Relaxed structures: P6/mmm YSi2(10-10) on Fm-3m TiN(100)

5 cells of YSi2(10-10) on 9 of TiN(100), with [2-423] along [011]; the film is strained by +1.0% and −1.3% in the plane and +0.8% along its normal. The learned potential PET-MAD placed the film on the substrate, for up to three pairs of terminations. DFT then relaxed up to 6 Å on each side of the interface, with the rest of the substrate held and the rest of the film rigid, and the same atoms of each slab alone.

The interface (54 N, 40 Si, 54 Ti and 20 Y atoms), relaxed in r2SCAN+rVV10:
168
Lattice="8.9787 0 0 0 8.9787 0 0 0 40.32" pbc="T T F"
N 0.001 0 7.315
N 2.994 0 7.315
N 5.987 0 7.315
N 0.001 2.993 7.315
N 2.994 2.993 7.315
N 5.987 2.993 7.315
N 0.001 5.985 7.315
N 2.994 5.985 7.315
N 5.987 5.985 7.315
Ti 1.496 1.494 7.498
Ti 4.489 1.494 7.498
Ti 7.482 1.494 7.498
Ti 1.496 4.487 7.498
Ti 4.489 4.487 7.498
Ti 7.482 4.487 7.498
Ti 1.496 7.48 7.498
Ti 4.489 7.48 7.498
Ti 7.482 7.48 7.498
N 1.496 1.495 9.479
N 4.489 1.495 9.479
N 7.482 1.495 9.479
Ti 2.991 2.991 9.499
Ti 5.984 2.991 9.499
Ti 8.976 2.991 9.499
N 1.496 4.488 9.479
N 4.489 4.488 9.479
N 7.482 4.488 9.479
Ti 2.991 5.984 9.499
Ti 5.984 5.984 9.499
Ti 8.976 5.984 9.499
N 1.496 7.481 9.479
N 4.489 7.481 9.479
N 7.482 7.481 9.479
Ti 2.991 8.977 9.499
Ti 5.984 8.977 9.499
Ti 8.976 8.977 9.499
Ti 1.494 1.496 11.579
Ti 4.487 1.496 11.579
Ti 7.48 1.496 11.579
N -0.001 2.992 11.609
N 2.992 2.992 11.609
N 5.985 2.992 11.609
Ti 1.494 4.489 11.579
Ti 4.487 4.489 11.579
Ti 7.48 4.489 11.579
N -0.001 5.984 11.609
N 2.992 5.984 11.609
N 5.985 5.984 11.609
Ti 1.494 7.482 11.579
Ti 4.487 7.482 11.579
Ti 7.48 7.482 11.579
N -0.001 8.977 11.609
N 2.992 8.977 11.609
N 5.985 8.977 11.609
N 1.495 1.493 13.669
N 4.49 1.496 13.669
N 7.482 1.49 13.699
Ti 2.991 2.992 13.696
Ti 5.984 2.994 13.713
Ti 8.976 2.99 13.713
N 1.492 4.488 13.668
N 4.487 4.491 13.669
N 7.478 4.495 13.698
Ti 2.99 5.986 13.713
Ti 5.99 5.992 13.698
Ti 8.967 5.995 13.698
N 1.488 7.48 13.7
N 4.493 7.483 13.7
N 7.48 7.481 13.705
Ti 2.992 8.977 13.713
Ti 5.994 8.968 13.698
Ti 8.97 8.971 13.698
N 2.995 0.005 15.832
Ti 1.492 1.471 15.76
Ti 4.513 1.489 15.758
Ti 7.49 1.497 15.817
N 0.004 2.986 15.83
N 2.99 2.992 15.806
N 5.976 2.997 15.829
Ti 1.468 4.493 15.756
Ti 4.488 4.512 15.759
Ti 7.47 4.485 15.816
N 2.985 5.979 15.831
Ti 1.497 7.472 15.824
Ti 4.484 7.493 15.824
Ti 7.478 7.482 15.838
N 5.982 5.993 15.859
N 8.966 5.986 15.858
N 5.993 8.977 15.861
N 8.976 8.968 15.86
Ti 3.031 0.122 17.867
N 1.518 1.48 17.888
N 4.504 1.518 17.876
N 7.489 1.536 17.867
Ti 0.122 2.958 17.858
Ti 2.991 2.993 17.858
Ti 5.86 3.025 17.855
N 7.471 4.447 17.865
N 1.477 4.466 17.87
N 4.46 4.503 17.889
Ti 2.948 5.862 17.862
N 1.534 7.473 17.875
N 4.447 7.489 17.873
Ti 6.01 0.048 17.987
Ti 8.947 5.934 17.976
Ti 5.926 6.011 17.983
N 7.478 7.48 18.023
Ti 0.051 8.948 17.986
Si 7.79 1.459 19.74
Si 7.156 4.517 19.735
Si 1.43 7.133 19.753
Si 4.538 7.811 19.754
Si 2.952 2.973 20.475
Y 7.472 7.47 20.628
Y 2.134 0.336 21.496
Y 5.588 2.112 21.483
Y 0.333 3.826 21.503
Y 3.789 5.617 21.484
Si 8.309 1.1 22.262
Si 6.59 4.846 22.254
Si 1.127 6.597 22.32
Si 4.794 8.326 22.323
Si 2.964 2.974 22.722
Si 6.578 0.222 23.605
Si 8.319 5.723 23.605
Si 2.96 7.461 23.629
Si 1.032 2.004 23.677
Si 4.893 3.94 23.673
Y 5.674 6.591 24.826
Y 0.243 8.332 24.829
Y 3.875 1.159 24.889
Y 7.449 2.97 24.861
Y 2.045 4.785 24.888
Si 6.55 0.279 25.973
Si 1.163 2.075 25.973
Si 4.755 3.87 25.973
Si 8.346 5.666 25.973
Si 2.959 7.462 25.973
Si 8.347 1.173 27.172
Si 2.96 2.969 27.172
Si 6.551 4.765 27.172
Si 1.164 6.56 27.172
Si 4.755 8.356 27.172
Y 2.06 0.275 28.281
Y 5.652 2.071 28.281
Y 0.264 3.867 28.281
Y 3.856 5.662 28.281
Y 7.447 7.458 28.281
Si 8.348 1.172 29.485
Si 2.961 2.967 29.485
Si 6.552 4.763 29.485
Si 1.165 6.559 29.485
Si 4.756 8.355 29.485
Si 6.551 0.282 30.704
Si 1.164 2.078 30.704
Si 4.756 3.873 30.704
Si 8.347 5.669 30.704
Si 2.96 7.465 30.704
Y 3.861 1.173 31.887
Y 7.452 2.968 31.887
Y 2.065 4.764 31.887
Y 5.656 6.56 31.887
Y 0.269 8.356 31.887
Si 6.552 0.27 32.98
Si 1.165 2.066 32.98
Si 4.756 3.862 32.98
Si 8.348 5.657 32.98
Si 2.96 7.453 32.98

The strained slab of P6/mmm YSi2(10-10) alone (40 Si and 20 Y atoms), relaxed in r2SCAN+rVV10:
60
Lattice="8.9787 0 0 0 8.9787 0 0 0 25.92" pbc="T T F"
Si 8.329 1.169 6.582
Si 2.942 2.965 6.582
Si 6.533 4.761 6.582
Si 1.146 6.556 6.582
Si 4.737 8.352 6.582
Y 2.043 0.273 7.699
Y 5.635 2.068 7.7
Y 0.248 3.864 7.7
Y 3.839 5.66 7.7
Y 7.431 7.456 7.7
Si 8.328 1.173 8.842
Si 2.941 2.969 8.842
Si 6.532 4.765 8.842
Si 1.145 6.56 8.842
Si 4.736 8.356 8.842
Si 6.535 0.269 10.057
Si 1.148 2.065 10.056
Si 4.739 3.86 10.056
Si 8.331 5.656 10.057
Si 2.944 7.452 10.057
Y 3.84 1.168 11.257
Y 7.432 2.964 11.257
Y 2.045 4.759 11.257
Y 5.636 6.555 11.257
Y 0.249 8.351 11.257
Si 6.532 0.272 12.361
Si 1.145 2.068 12.361
Si 4.736 3.863 12.361
Si 8.328 5.659 12.361
Si 2.94 7.455 12.361
Si 8.329 1.166 13.56
Si 2.942 2.962 13.56
Si 6.533 4.758 13.56
Si 1.146 6.553 13.56
Si 4.737 8.349 13.56
Y 2.042 0.268 14.669
Y 5.633 2.064 14.669
Y 0.246 3.86 14.669
Y 3.838 5.655 14.669
Y 7.429 7.451 14.669
Si 8.329 1.165 15.873
Si 2.942 2.96 15.873
Si 6.534 4.756 15.873
Si 1.147 6.552 15.873
Si 4.738 8.348 15.873
Si 6.533 0.275 17.093
Si 1.146 2.07 17.093
Si 4.737 3.866 17.093
Si 8.329 5.662 17.093
Si 2.942 7.458 17.093
Y 3.842 1.166 18.275
Y 7.434 2.961 18.275
Y 2.046 4.757 18.275
Y 5.638 6.553 18.275
Y 0.251 8.349 18.275
Si 6.534 0.263 19.369
Si 1.146 2.059 19.369
Si 4.738 3.855 19.369
Si 8.329 5.65 19.369
Si 2.942 7.446 19.369
